Relaxed structures: Fm-3m Al(100) on Pnma PbBi2S4(001)

6 cells of Al(100) on 1 of PbBi2S4(001), with [001] along [010]; the film is strained by +2.6% and −1.5% in the plane and −0.4% along its normal. The learned potential PET-MAD placed the film on the substrate, for up to three pairs of terminations. DFT then relaxed up to 6 Å on each side of the interface, with the rest of the substrate held and the rest of the film rigid, and the same atoms of each slab alone.

The interface (Al36Bi16Pb8S32), relaxed in r2SCAN+rVV10:
92
Lattice="4.0817 0 0 0 11.7526 0 0 0 53.76" pbc="T T F"
S 1.02 11.451 6.853
S 3.063 3.12 7.106
Pb 1.024 8.902 8.058
Bi 3.062 0.795 8.254
Bi 1.026 4.331 8.614
S 3.059 6.433 8.567
S 3.061 9.724 9.814
S 1.018 1.959 10.186
Bi 3.064 6.978 11.225
S 1.022 5.214 11.329
Bi 1.02 10.943 11.644
Pb 3.061 2.912 12.191
S 1.02 8.674 12.884
S 3.061 0.205 13.076
S 3.061 6.081 14.143
S 1.02 2.798 14.335
Pb 3.061 8.789 15.028
Bi 1.02 5.085 15.661
Bi 3.061 1.201 15.825
S 1.02 11.126 15.914
S 1.02 7.811 17.062
S 3.061 3.942 17.42
S 3.061 0.627 18.569
Bi 1.02 10.552 18.657
Bi 3.061 6.668 18.821
Pb 1.02 2.964 19.454
S 3.061 8.954 20.148
S 1.02 5.671 20.339
S 1.02 11.547 21.406
S 3.061 3.078 21.598
Pb 1.02 8.84 22.291
Bi 3.061 0.791 22.924
Bi 1.02 4.675 23.088
S 3.061 6.503 23.177
S 3.061 9.818 24.325
S 1.02 1.934 24.683
S 1.02 5.25 25.832
Bi 3.061 7.077 25.92
Bi 1.02 10.961 26.084
Pb 3.061 2.912 26.718
S 1.02 8.674 27.411
S 3.061 0.205 27.602
S 3.061 6.081 28.669
S 1.02 2.798 28.861
Pb 3.061 8.789 29.554
Bi 1.013 5.075 30.172
Bi 3.039 1.007 30.3
S 0.995 11.058 30.597
S 1.064 7.727 31.607
S 3.034 4.35 32.113
S 2.953 0.941 33.154
Bi 3.052 6.736 33.162
Bi 0.82 11.099 34.011
Pb 0.447 2.976 34.448
S 1.102 5.952 35.139
S 3.099 9.193 35.116
Al 0.306 0.7 36.76
Al 2.357 2.675 36.853
Al 2.264 10.529 36.925
Al 0.213 4.601 36.992
Al 0.209 8.527 37.017
Al 2.264 6.599 37.062
Al 2.237 0.742 38.886
Al 2.235 4.598 38.943
Al 0.204 10.554 38.882
Al 0.194 2.647 38.96
Al 0.233 6.567 38.991
Al 2.271 8.598 38.975
Al 0.225 0.716 40.973
Al 2.266 2.663 40.985
Al 0.229 4.632 40.979
Al 2.275 6.594 40.956
Al 0.236 8.58 40.954
Al 2.266 10.542 40.963
Al 2.269 0.722 42.99
Al 0.228 2.68 42.99
Al 2.269 4.639 42.99
Al 0.228 6.598 42.99
Al 2.269 8.557 42.99
Al 0.228 10.515 42.99
Al 0.228 0.721 44.993
Al 2.268 2.68 44.993
Al 0.228 4.639 44.993
Al 2.268 6.598 44.993
Al 0.228 8.556 44.993
Al 2.268 10.515 44.993
Al 2.271 0.72 47.017
Al 0.23 2.679 47.017
Al 2.271 4.637 47.017
Al 0.23 6.596 47.017
Al 2.271 8.555 47.017
Al 0.23 10.514 47.017

The strained slab of Fm-3m Al(100) alone (Al36), relaxed in r2SCAN+rVV10:
36
Lattice="4.0817 0 0 0 11.7526 0 0 0 24" pbc="T T F"
Al 0.195 0.748 6.953
Al 2.236 2.707 6.953
Al 0.195 4.665 6.953
Al 2.236 6.624 6.953
Al 0.195 8.583 6.953
Al 2.236 10.542 6.953
Al 2.235 0.748 8.986
Al 0.195 2.707 8.986
Al 2.236 4.666 8.986
Al 0.195 6.624 8.986
Al 2.235 8.583 8.986
Al 0.194 10.542 8.986
Al 0.193 0.748 11.007
Al 2.234 2.707 11.007
Al 0.193 4.666 11.007
Al 2.234 6.625 11.007
Al 0.193 8.583 11.007
Al 2.234 10.542 11.007
Al 2.233 0.748 13.007
Al 0.192 2.707 13.007
Al 2.233 4.666 13.007
Al 0.192 6.625 13.007
Al 2.233 8.584 13.007
Al 0.192 10.542 13.007
Al 0.191 0.748 15.011
Al 2.232 2.707 15.011
Al 0.191 4.666 15.011
Al 2.232 6.625 15.011
Al 0.191 8.583 15.011
Al 2.232 10.542 15.011
Al 2.234 0.747 17.035
Al 0.193 2.705 17.035
Al 2.234 4.664 17.035
Al 0.193 6.623 17.035
Al 2.234 8.582 17.035
Al 0.193 10.54 17.035
